Relaxed surfaces of InPt4 (Cmmm)

Miller indices refer to the conventional cell with roughly a = 4.0 Å, b = 19.9 Å, c = 4.0 Å. A slab's termination, or an adsorbate's site, needn't be the most stable one. Unless it was free, the lattice is the bulk crystal's, which may come from another functional.

A (151) slab (10 In and 40 Pt atoms), relaxed in r2SCAN:
50
Lattice="5.6585 0 0 1.4839 12.2393 0 0 0 23.6143" pbc="T T F"
In 5.662 4.89 7.004
In 4.307 12.173 6.976
Pt 1.434 2.405 7.217
Pt 4.255 2.427 7.233
Pt 2.808 4.894 7.23
Pt 2.844 9.71 7.239
Pt 5.708 9.711 7.236
Pt 1.477 12.169 7.224
Pt 1.446 7.332 7.282
Pt 4.253 7.341 7.318
Pt 1.421 0.793 9.483
Pt 4.231 0.783 9.476
In 2.843 3.28 9.464
Pt 5.677 3.269 9.483
Pt 4.289 5.689 9.512
In 1.46 10.569 9.489
Pt 4.283 10.603 9.502
Pt 1.425 5.734 9.56
Pt 2.86 8.116 9.605
Pt 5.689 8.149 9.589
Pt 2.843 1.616 11.757
In 5.661 1.633 11.768
Pt 1.43 4.064 11.75
Pt 4.254 4.103 11.78
Pt 5.69 6.502 11.835
In 4.283 8.972 11.847
Pt 2.885 11.422 11.807
Pt 5.714 11.422 11.807
Pt 2.856 6.54 11.864
Pt 1.443 8.989 11.857
Pt 1.425 2.488 14.009
Pt 4.255 2.455 14.025
Pt 0.003 0.001 14.113
In 2.826 0.036 14.125
Pt 2.861 4.871 14.054
Pt 5.655 4.916 14.102
Pt 4.267 7.335 14.131
Pt 2.864 9.811 14.131
Pt 5.713 9.821 14.138
In 1.442 7.325 14.15
Pt 2.839 3.272 16.332
Pt 5.691 3.263 16.296
Pt 1.441 0.894 16.375
Pt 4.236 0.894 16.379
Pt 1.477 5.71 16.384
Pt 2.851 8.2 16.398
Pt 5.689 8.177 16.381
Pt 4.292 10.674 16.39
In 4.282 5.714 16.611
In 1.462 10.671 16.638

A (131) slab (8 In and 32 Pt atoms), relaxed in r2SCAN:
40
Lattice="5.6585 0 0 -1.373 10.8529 0 0 0 24.2413" pbc="T T F"
In 2.806 2.692 7.426
Pt 4.214 5.034 7.412
Pt 1.399 5.074 7.417
Pt -0.018 2.766 7.742
Pt 1.395 0.489 8.308
Pt 4.244 0.476 8.286
In 4.256 8.949 8.454
Pt 1.411 9.01 8.815
Pt 2.833 6.678 9.107
Pt -0.014 6.645 9.162
Pt 1.42 4.228 9.875
Pt 4.226 4.262 9.898
In -0.012 1.836 10.318
Pt 2.822 1.849 10.297
Pt 2.859 10.31 10.847
Pt 0.012 10.301 10.868
Pt 4.239 7.936 11.245
In 1.422 7.863 11.31
Pt 2.839 5.515 11.884
Pt -0.006 5.554 11.886
Pt 1.391 3.125 12.358
Pt 4.236 3.087 12.356
In 2.808 0.777 12.931
Pt -0.009 0.704 12.996
Pt -0.002 9.183 13.395
Pt 2.845 9.192 13.373
Pt 1.408 6.791 13.944
In 4.242 6.804 13.923
Pt 0.004 4.378 14.343
Pt 2.81 4.412 14.366
Pt 1.397 1.963 15.134
Pt 4.244 1.995 15.08
Pt 1.446 10.484 15.427
In 4.259 10.544 15.787
Pt 2.835 8.151 15.934
Pt -0.014 8.165 15.956
Pt 4.248 5.875 16.499
Pt 0.016 3.606 16.829
Pt 2.831 3.566 16.824
In 1.424 5.948 16.815

A (171) slab (12 In and 48 Pt atoms), relaxed in r2SCAN with the first 24 atoms held:
60
Lattice="5.6585 0 0 -1.3176 14.065 0 0 0 25.9915" pbc="T T F"
In 4.285 8.648 10.772
Pt 1.456 8.661 10.785
Pt 0.055 11.077 11.188
Pt 2.885 11.077 11.188
In 1.484 13.507 11.605
Pt 4.313 13.494 11.592
Pt 4.23 1.836 11.986
Pt 1.401 1.866 12.016
Pt 2.829 4.233 12.37
Pt 0 4.262 12.4
In 1.428 6.657 12.781
Pt 4.258 6.669 12.794
Pt 0.028 9.086 13.198
Pt 2.857 9.086 13.198
Pt 1.456 11.502 13.601
In 4.285 11.515 13.614
Pt 0.055 13.909 13.995
Pt 2.885 13.939 14.025
Pt -0.028 2.241 14.38
Pt 2.802 2.271 14.409
Pt 1.401 4.677 14.803
In 4.23 4.665 14.791
Pt 0 7.094 15.207
Pt 2.829 7.094 15.207
Pt 1.418 1.179 7.393
Pt 4.251 1.18 7.385
In 2.837 3.577 7.386
Pt -0.003 3.541 7.642
Pt 4.273 5.881 8.04
Pt 1.423 5.896 8.084
Pt 0.01 8.226 8.4
Pt 2.889 8.212 8.401
In 1.471 10.642 8.545
Pt 4.294 10.613 8.793
Pt 0.076 12.988 9.111
Pt 2.89 13.006 9.127
In -0.005 1.404 9.657
Pt 2.823 1.385 9.658
Pt 1.439 3.811 9.984
Pt 4.23 3.843 10.027
Pt 0.012 6.202 10.441
Pt 2.848 6.236 10.435
In 1.436 9.531 15.621
Pt 4.27 9.474 15.61
Pt 2.865 11.94 15.949
Pt 0.037 11.973 15.968
Pt 2.799 0.331 16.331
Pt 5.617 0.365 16.378
Pt 4.221 2.707 16.904
In 1.404 2.739 17.196
Pt -0.033 5.114 17.178
Pt 2.836 5.116 17.166
Pt 1.423 7.494 17.568
In 4.254 7.439 17.86
Pt 0.035 9.839 17.989
Pt 2.841 9.842 17.993
Pt 4.258 12.134 18.292
Pt 1.471 12.126 18.353
Pt 1.381 0.34 18.637
In 4.189 0.494 18.796

A (171) slab (12 In and 48 Pt atoms), relaxed in r2SCAN with the first 24 atoms held:
60
Lattice="5.6585 0 0 -1.3176 14.065 0 0 0 26.0138" pbc="T T F"
Pt 0.028 3.412 10.794
In 2.857 3.425 10.807
Pt 1.456 5.849 11.218
Pt 4.285 5.819 11.188
Pt 0.055 8.246 11.602
Pt 2.885 8.216 11.573
In 1.484 10.64 11.984
Pt 4.313 10.653 11.996
Pt 0.083 13.069 12.4
Pt 2.912 13.069 12.4
In 0 1.433 12.816
Pt 2.829 1.421 12.804
Pt 1.428 3.827 13.198
Pt 4.258 3.857 13.227
Pt 0.028 6.224 13.582
Pt 2.857 6.254 13.611
In 4.285 8.648 13.993
Pt 1.456 8.661 14.005
Pt 0.055 11.077 14.409
Pt 2.885 11.077 14.409
In 1.484 13.507 14.825
Pt 4.313 13.494 14.813
Pt 4.23 1.836 15.207
Pt 1.401 1.866 15.236
Pt 1.508 9.919 7.414
Pt 4.315 9.965 7.382
Pt 0.092 12.246 7.614
Pt 2.913 12.268 7.609
In 2.837 0.623 7.76
Pt 0.012 0.544 8.037
Pt 1.453 2.963 8.433
Pt 4.272 2.966 8.446
In 0.029 5.408 8.572
Pt 2.86 5.371 8.803
Pt 1.451 7.729 9.075
Pt 4.279 7.772 9.122
Pt 0.073 10.135 9.666
Pt 2.894 10.162 9.68
In 4.328 12.608 9.973
Pt 1.495 12.666 10.003
Pt 1.425 0.989 10.41
Pt 4.24 0.981 10.406
Pt 2.851 4.221 15.573
Pt -0.017 4.256 15.619
In 1.432 6.637 15.978
Pt 4.26 6.647 15.975
Pt 0.045 9.138 16.376
Pt 2.856 9.117 16.365
Pt 1.478 11.509 16.902
Pt 0.114 13.925 17.214
Pt 2.875 13.922 17.211
In 4.312 11.573 17.263
Pt -0.004 2.17 17.566
Pt 2.826 2.194 17.606
Pt 1.436 4.526 17.961
In 4.255 4.494 18.227
Pt 0.036 6.868 18.317
Pt 2.813 6.866 18.338
Pt 4.259 9.174 18.639
In 1.438 9.316 18.842

A (171) slab (12 In and 48 Pt atoms), relaxed in r2SCAN:
60
Lattice="5.6585 0 0 -1.3176 14.065 0 0 0 26.0405" pbc="T T F"
In 2.837 0.746 7.35
Pt 0.105 12.382 7.424
Pt 2.905 12.411 7.423
Pt 0.013 0.677 7.699
Pt 1.439 3.047 8.055
Pt 4.262 3.052 8.07
In 0.012 5.478 8.191
Pt 2.832 5.434 8.454
Pt 1.433 7.785 8.848
Pt 4.244 7.815 8.878
Pt 0.036 10.132 9.047
Pt 2.837 10.151 9.066
Pt 1.5 12.638 9.681
In 4.327 12.581 9.695
Pt 1.432 1.008 10.038
Pt 4.232 1 10.033
Pt 0.015 3.448 10.429
In 2.846 3.45 10.416
Pt 4.282 5.826 10.822
Pt 1.415 5.86 10.861
Pt 2.859 8.21 11.246
Pt 0.027 8.251 11.229
In 1.456 10.6 11.502
Pt 4.282 10.615 11.622
Pt 0.094 13.054 12.036
Pt 2.898 13.051 12.043
In 0.003 1.441 12.412
Pt 2.841 1.402 12.421
Pt 1.436 3.83 12.783
Pt 4.255 3.858 12.825
Pt 0.031 6.223 13.215
Pt 2.849 6.252 13.257
In 4.282 8.641 13.629
Pt 1.444 8.679 13.619
Pt 0.07 11.095 13.997
Pt 2.874 11.092 14.004
Pt 4.344 13.532 14.418
In 1.511 13.546 14.538
Pt 4.259 1.831 14.811
Pt 1.426 1.871 14.794
Pt 2.87 4.222 15.179
Pt 0.003 4.256 15.218
In 1.439 6.631 15.625
Pt 4.27 6.634 15.611
Pt 0.053 9.082 16.007
Pt 2.854 9.074 16.002
In 4.299 11.565 16.346
Pt 1.468 11.508 16.36
Pt 0.13 13.995 16.975
Pt 2.932 14.015 16.994
Pt 0.041 2.266 17.163
Pt 2.852 2.296 17.193
Pt 1.453 4.648 17.587
In 4.273 4.604 17.85
Pt 0.023 7.029 17.971
Pt 2.847 7.034 17.985
Pt 4.272 9.404 18.341
Pt 0.063 11.736 18.618
Pt 2.862 11.765 18.616
In 1.448 9.336 18.691

A (261) slab (14 In and 56 Pt atoms), relaxed in r2SCAN with the first 26 atoms held:
70
Lattice="8.9205 0 0 2.7183 11.3473 0 0 0 25.2339" pbc="T T F"
Pt 7.143 10.98 10.628
Pt 8.92 8.793 10.787
Pt 1.777 6.606 10.947
Pt 3.554 4.432 11.099
Pt 5.331 2.27 11.246
In 7.108 0.074 11.41
Pt 2.683 9.219 11.577
In 4.46 7.016 11.745
Pt 6.237 4.821 11.909
Pt 8.014 2.658 12.055
Pt 0.871 0.484 12.208
Pt 5.366 9.644 12.367
Pt 7.143 7.458 12.526
Pt 8.92 5.283 12.679
Pt 1.777 3.121 12.825
In 3.554 0.925 12.989
Pt 8.05 10.07 13.157
In 9.827 7.868 13.325
Pt 2.683 5.672 13.489
Pt 4.46 3.51 13.635
Pt 6.237 1.335 13.788
Pt 10.733 10.496 13.947
Pt 3.589 8.309 14.106
Pt 5.366 6.135 14.259
Pt 7.143 3.972 14.405
In 8.92 1.777 14.569
Pt 8.206 2.389 7.471
Pt 0.979 0.252 7.582
Pt 5.41 9.415 7.703
Pt 8.955 4.978 7.948
Pt 7.172 7.217 7.86
Pt 1.847 2.814 8.034
In 8.121 9.83 8.022
Pt 3.599 0.664 8.158
In 2.727 5.403 8.34
Pt 9.801 7.549 8.47
Pt 6.245 1.019 8.818
Pt 4.418 3.158 8.788
Pt 10.679 10.134 8.993
Pt 3.525 7.929 9.149
Pt 5.276 5.764 9.263
Pt 7.009 3.64 9.496
Pt 8.867 1.422 9.805
In 4.443 10.558 9.913
Pt 6.21 8.364 10.07
In 7.998 6.149 10.206
Pt 9.823 3.991 10.391
Pt 2.663 1.817 10.537
Pt 4.474 10.905 14.694
In 6.283 8.729 14.872
Pt 8.091 6.55 14.968
Pt 9.886 4.368 15.183
Pt 2.713 2.215 15.307
Pt 4.482 0.013 15.462
Pt 9.028 9.15 15.745
Pt 1.831 6.962 15.944
Pt 3.601 4.803 16.025
Pt 7.077 0.407 16.41
In 5.335 2.635 16.52
Pt 4.478 7.318 16.607
Pt 6.224 5.221 16.746
In 2.647 9.507 16.692
Pt 8.013 2.992 16.866
Pt 0.784 0.798 16.997
Pt 5.304 9.881 17.15
Pt 8.831 5.567 17.346
Pt 7.14 7.75 17.263
Pt 3.38 1.119 17.683
In 1.765 3.437 17.741
In 7.926 10.351 17.999

A (152) slab (14 In and 56 Pt atoms), relaxed in r2SCAN with the first 30 atoms held:
70
Lattice="8.9731 0 0 0.035 10.9394 0 0 0 24.9506" pbc="T T F"
In 5.37 1.115 10.445
Pt 7.171 3.277 10.433
Pt 8.973 5.48 10.44
In 1.802 7.642 10.428
Pt 3.603 9.848 10.436
Pt 2.685 5.078 11.237
Pt 4.487 7.294 11.25
Pt 8.055 0.736 11.252
Pt 0.883 2.952 11.265
Pt 6.288 9.485 11.251
In 1.767 0.388 12.074
Pt 3.568 2.55 12.062
Pt 5.37 4.753 12.069
In 7.171 6.914 12.057
Pt 8.973 9.121 12.065
Pt 4.452 0.008 12.881
Pt 6.253 2.224 12.894
Pt 8.055 4.351 12.866
Pt 0.883 6.567 12.879
Pt 2.685 8.757 12.88
Pt 8.938 1.822 13.691
Pt 1.767 4.026 13.698
In 3.568 6.187 13.686
Pt 5.37 8.394 13.694
In 7.171 10.6 13.703
Pt 2.65 1.497 14.523
Pt 4.452 3.624 14.495
Pt 6.253 5.84 14.508
Pt 8.055 8.03 14.509
Pt 0.883 10.22 14.51
In 3.607 2.562 7.179
In 0.051 9.045 7.165
Pt 1.939 0.223 7.388
Pt 5.527 4.662 7.406
Pt 7.362 6.771 7.366
Pt 6.259 2.128 8.036
Pt 1.011 6.481 8.035
Pt 8.12 4.31 8.076
Pt 2.719 8.626 8.059
Pt 4.586 10.921 8.063
In 5.408 8.331 8.356
In 8.967 1.788 8.504
Pt 1.799 3.99 8.736
Pt 3.607 6.136 8.706
Pt 7.212 10.555 8.75
Pt 8.042 8.051 9.648
Pt 2.628 1.501 9.663
Pt 4.441 3.677 9.683
Pt 6.231 5.867 9.701
Pt 0.865 10.218 9.659
Pt 5.376 1.085 15.24
Pt 7.163 3.289 15.258
In 8.971 5.446 15.257
Pt 1.796 7.66 15.256
In 3.602 9.858 15.265
Pt 8.045 0.792 16.223
Pt 0.899 2.914 16.193
Pt 2.681 5.124 16.228
Pt 4.477 7.295 16.215
Pt 6.289 9.5 16.204
Pt 1.696 0.444 16.941
Pt 3.488 2.607 16.922
Pt 7.119 6.982 16.905
In 5.242 4.836 17.191
In 8.84 9.259 17.215
Pt 4.325 0.118 17.547
Pt 6.108 2.26 17.514
Pt 7.954 4.472 17.541
Pt 0.776 6.679 17.535
Pt 2.589 8.864 17.533

A (192) slab (16 In and 64 Pt atoms), relaxed in r2SCAN with the first 30 atoms held:
80
Lattice="8.9731 0 0 -1.7317 12.8152 0 0 0 25.3273" pbc="T T F"
Pt 4.521 10.58 10.646
In 5.405 7.889 10.773
Pt 6.288 5.204 10.904
Pt 7.171 2.549 11.058
Pt 6.323 12.698 11.204
Pt 7.206 10.021 11.342
Pt -0.883 7.344 11.479
Pt 0 4.678 11.625
Pt 0.883 2.023 11.78
In 0.035 12.153 11.911
Pt 0.918 9.462 12.037
In 1.802 6.772 12.163
Pt 2.685 4.087 12.294
Pt 3.568 1.431 12.449
Pt 2.72 11.58 12.595
Pt 3.603 8.903 12.732
Pt 4.487 6.227 12.87
Pt 5.37 3.561 13.016
Pt 6.253 0.905 13.17
In 5.405 11.035 13.301
Pt 6.288 8.345 13.428
In 7.171 5.654 13.554
Pt 8.055 2.969 13.685
Pt -0.035 0.314 13.839
Pt -0.883 10.463 13.986
Pt 0 7.786 14.123
Pt 0.883 5.109 14.26
Pt 1.767 2.443 14.406
Pt 0.918 12.603 14.561
In 1.802 9.918 14.692
Pt 2.089 0.439 7.431
Pt 1.205 10.668 7.528
In 3.618 2.716 7.612
Pt 2.059 8.042 7.64
In 3.851 10.152 7.709
Pt 2.828 5.427 7.805
Pt 4.665 0.003 7.94
Pt 4.632 7.395 8.168
Pt 5.423 4.758 8.315
Pt 6.261 2.132 8.455
Pt 5.467 12.258 8.619
Pt 6.269 9.519 8.715
In -0.016 1.594 8.772
Pt 7.156 6.826 8.827
Pt 8.018 4.22 9.012
In -0.067 8.923 9.184
Pt -0.894 11.627 9.221
Pt 0.836 6.263 9.454
Pt 1.707 3.628 9.56
Pt 2.647 1.024 9.9
Pt 1.851 11.13 10.04
Pt 2.712 8.479 10.163
Pt 3.571 5.79 10.32
Pt 4.435 3.155 10.383
In 5.372 0.481 10.531
Pt 2.707 7.225 14.81
In 3.591 4.505 14.916
Pt 4.508 1.851 15.047
Pt 3.634 12.021 15.144
Pt 4.496 9.328 15.299
Pt 5.386 6.65 15.425
Pt 6.387 3.963 15.75
Pt 7.234 1.358 15.923
Pt 6.366 11.545 16.007
Pt 8.082 6.149 16.247
In 7.283 8.885 16.275
Pt 0.905 0.78 16.452
In -0.018 3.459 16.557
Pt 0.043 10.978 16.634
Pt 0.941 8.273 16.739
Pt 1.782 5.556 16.849
Pt 2.651 2.867 16.985
Pt 3.501 0.231 17.132
Pt 2.566 10.41 17.293
Pt 4.428 4.929 17.458
In 5.268 2.296 17.747
In 3.369 7.639 17.75
Pt 4.362 12.391 17.665
Pt 5.141 9.787 17.82
Pt 6.005 7.15 17.89

A (191) slab (12 In and 48 Pt atoms), relaxed in r2SCAN:
60
Lattice="5.6585 0 0 1.5393 16.1819 0 0 0 24.501" pbc="T T F"
In 1.529 15.102 7.129
Pt 4.364 15.235 7.323
Pt 1.46 8.112 7.803
Pt 4.31 8.115 7.835
Pt 1.385 1.279 7.992
Pt 4.277 1.286 7.974
Pt 2.866 10.35 8.303
Pt 5.741 10.368 8.296
In 2.822 3.619 8.357
In 4.316 12.703 8.429
Pt 5.652 3.548 8.637
Pt 1.487 12.7 8.828
Pt 4.236 5.805 9.208
Pt 1.407 5.832 9.29
Pt 2.93 14.988 9.589
Pt 5.771 15.011 9.601
Pt 2.868 8.082 10.133
Pt 5.683 8.096 10.155
Pt 2.837 1.263 10.336
In 5.658 1.255 10.351
In 1.471 10.498 10.703
Pt 4.303 10.529 10.708
Pt 1.44 3.594 11.001
Pt 4.227 3.633 11.038
Pt 2.92 12.822 11.339
Pt 5.723 12.829 11.341
Pt 2.838 5.899 11.766
Pt 5.666 5.866 11.758
Pt 1.525 15.168 11.987
In 4.349 15.193 11.995
Pt 1.443 8.293 12.514
In 4.277 8.268 12.506
Pt 1.421 1.412 12.743
Pt 4.249 1.38 12.735
Pt 2.904 10.631 13.16
Pt 5.706 10.639 13.162
Pt 2.86 3.646 13.463
Pt 5.647 3.685 13.5
Pt 4.324 12.932 13.793
In 1.496 12.963 13.798
In 1.428 6.024 14.15
Pt 4.25 6.016 14.165
Pt 2.943 15.365 14.346
Pt 5.758 15.378 14.368
Pt 2.855 8.45 14.9
Pt 5.696 8.473 14.912
Pt 5.68 1.447 15.211
Pt 2.851 1.473 15.293
Pt 1.481 10.761 15.673
Pt 1.435 3.731 15.864
In 4.265 3.66 16.144
In 4.31 10.758 16.072
Pt 2.886 13.092 16.205
Pt 5.76 13.11 16.198
Pt 2.81 5.993 16.527
Pt 5.702 6 16.509
Pt 1.508 15.348 16.698
Pt 4.316 15.345 16.666
Pt 4.262 8.226 17.178
In 1.439 8.358 17.372
